Relaxed crystal structures

Fe2ZnGa4Ge (Pnnm), relaxed in r2SCAN:
{"group": "Pnnm", "cell": {"a": 6.308, "b": 6.069, "c": 6.477}, "sites": [["Fe", "4g", 0.356, 0.3316, 0], ["Zn", "2c", 0, 0.5, 0], ["Ge", "2d", 0, 0.5, 0.5], ["Ga", "8h", 0.1647, 0.1474, 0.2644]]}

MgCo2ZnIn4 (Pnnm), relaxed in r2SCAN:
{"group": "Pnnm", "cell": {"a": 6.916, "b": 6.55, "c": 6.752}, "sites": [["Co", "4g", 0.3606, 0.3481, 0], ["Mg", "2c", 0, 0.5, 0], ["Zn", "2d", 0, 0.5, 0.5], ["In", "8h", 0.1645, 0.1609, 0.26]]}

HgCd2ZnSb4 (Pc), relaxed in r2SCAN:
{"group": "Pc", "cell": {"a": 6.534, "b": 8.13, "c": 8.485, "beta": 89.8}, "sites": [["Zn", "2a", 0.458, 0.8523, 0.868], ["Hg", "2a", 0.552, 0.6163, 0.1373], ["Cd", "2a", 0.0475, 0.633, 0.35], ["Cd", "2a", 0.9467, 0.872, 0.6174], ["Sb", "2a", 0.1445, 0.8247, 0.0802], ["Sb", "2a", 0.8511, 0.6754, 0.883], ["Sb", "2a", 0.3619, 0.6903, 0.6014], ["Sb", "2a", 0.6262, 0.8461, 0.3838]]}

Cu2ZnTiSe4 (P-42m), relaxed in r2SCAN:
{"group": "P-42m", "cell": {"a": 5.636, "c": 5.508}, "sites": [["Ti", "1a", 0, 0, 0], ["Cu", "2e", 0.5, 0, 0], ["Zn", "1b", 0.5, 0.5, 0.5], ["Se", "4n", 0.2451, 0.2451, 0.2518]]}

Na2ZnSnGe4 (Cc), relaxed in r2SCAN:
{"group": "Cc", "cell": {"a": 8.3, "b": 8.312, "c": 11.105, "beta": 111.65}, "sites": [["Zn", "4a", 0, 0.1329, 0], ["Sn", "4a", 0.4831, 0.1257, -0.0013], ["Ge", "4a", 0.8074, 0.2217, 0.1321], ["Ge", "4a", 0.3067, 0.0321, 0.1424], ["Ge", "4a", 0.0232, 0.377, 0.8645], ["Ge", "4a", 0.8309, 0.8836, 0.8582], ["Na", "4a", 0.0163, 0.9042, 0.2116], ["Na", "4a", 0.6637, 0.7935, 0.2884]]}

Na2ZnSn4Ge (Cc), relaxed in r2SCAN:
{"group": "Cc", "cell": {"a": 8.771, "b": 8.778, "c": 11.86, "beta": 110.89}, "sites": [["Zn", "4a", 0, 0.1298, 0], ["Ge", "4a", 0.4904, 0.132, 0.9996], ["Sn", "4a", 0.8026, 0.2111, 0.122], ["Sn", "4a", 0.3095, 0.0447, 0.1301], ["Sn", "4a", 0.0189, 0.3825, 0.8779], ["Sn", "4a", 0.8488, 0.88, 0.8697], ["Na", "4a", 0.022, 0.8924, 0.2061], ["Na", "4a", 0.6598, 0.7972, 0.2943]]}

Na2ZnPbSn4 (Cc), relaxed in r2SCAN:
{"group": "Cc", "cell": {"a": 9.027, "b": 9.048, "c": 12.189, "beta": 111.28}, "sites": [["Zn", "4a", 0, 0.133, 0], ["Pb", "4a", 0.4834, 0.1265, 0.9974], ["Sn", "4a", 0.8143, 0.2187, 0.1265], ["Sn", "4a", 0.2977, 0.0411, 0.1398], ["Sn", "4a", 0.0258, 0.368, 0.8697], ["Sn", "4a", 0.8443, 0.8943, 0.8605], ["Na", "4a", -0.0031, 0.8944, 0.1884], ["Na", "4a", 0.6654, 0.7858, 0.3068]]}

Na2ZnSn5 (Cc), relaxed in r2SCAN:
{"group": "Cc", "cell": {"a": 8.968, "b": 8.975, "c": 12.081, "beta": 111.19}, "sites": [["Zn", "4a", 0, 0.1312, 0], ["Sn", "4a", 0.488, 0.129, 0.999], ["Sn", "4a", 0.8119, 0.2164, 0.1253], ["Sn", "4a", 0.3024, 0.0428, 0.1359], ["Sn", "4a", 0.0234, 0.3729, 0.873], ["Sn", "4a", 0.8459, 0.8886, 0.8644], ["Na", "4a", 0.0148, 0.8961, 0.201], ["Na", "4a", 0.6641, 0.7942, 0.2983]]}

Na2ZnPbSn4 (P1), relaxed in r2SCAN:
{"group": "P1", "cell": {"a": 6.372, "b": 6.396, "c": 12.217, "alpha": 104.98, "beta": 104.8, "gamma": 90.08}, "sites": [["Zn", "1a", 0.867, 0.133, 0], ["Zn", "1a", 0.152, 0.8596, 0.5115], ["Pb", "1a", 0.3587, 0.6134, 1.0001], ["Pb", "1a", 0.7485, 0.9539, 0.3665], ["Sn", "1a", 0.5971, 0.0365, 0.1262], ["Sn", "1a", 0.2562, 0.3395, 0.1399], ["Sn", "1a", 0.657, 0.3946, 0.8711], ["Sn", "1a", 0.9502, 0.7375, 0.8629], ["Sn", "1a", 0.6117, 0.3584, 0.4997], ["Sn", "1a", 0.0254, 0.59, 0.6281], ["Sn", "1a", 0.3458, 0.2584, 0.6386], ["Sn", "1a", 0.3957, 0.6471, 0.3733], ["Na", "1a", 0.115, 0.8976, 0.1951], ["Na", "1a", 0.8783, 0.453, 0.3088], ["Na", "1a", 0.8997, 0.1071, 0.6934], ["Na", "1a", 0.4505, 0.8775, 0.8059]]}

Na2ZnPbSn4 (P1), relaxed in r2SCAN:
{"group": "P1", "cell": {"a": 6.515, "b": 6.527, "c": 6.342, "alpha": 89.58, "beta": 91.3, "gamma": 120.23}, "sites": [["Sn", "1a", 0.47, 0.235, 0.0833], ["Zn", "1a", 0.2768, 0.4791, 0.243], ["Pb", "1a", 0.8223, 0.249, 0.4143], ["Sn", "1a", 0.5272, 0.7484, 0.5676], ["Sn", "1a", 0.7813, 0.5318, 0.7563], ["Sn", "1a", 0.2599, 0.7467, 0.9352], ["Na", "1a", 0.8792, 0.0592, -0.0328], ["Na", "1a", 0.2312, 0.0626, 0.5352]]}

Na2ZnSn5 (C2), relaxed in r2SCAN:
{"group": "C2", "cell": {"a": 6.465, "b": 11.182, "c": 6.281, "beta": 91.03}, "sites": [["Na", "4c", 0.1697, 0, 0.2805], ["Zn", "2a", 0, 0.2075, 0], ["Sn", "2b", 0, 0.7391, 0.5], ["Sn", "4c", 0.1321, 0.3481, 0.313], ["Sn", "4c", 0.1682, 0.5945, 0.1637]]}
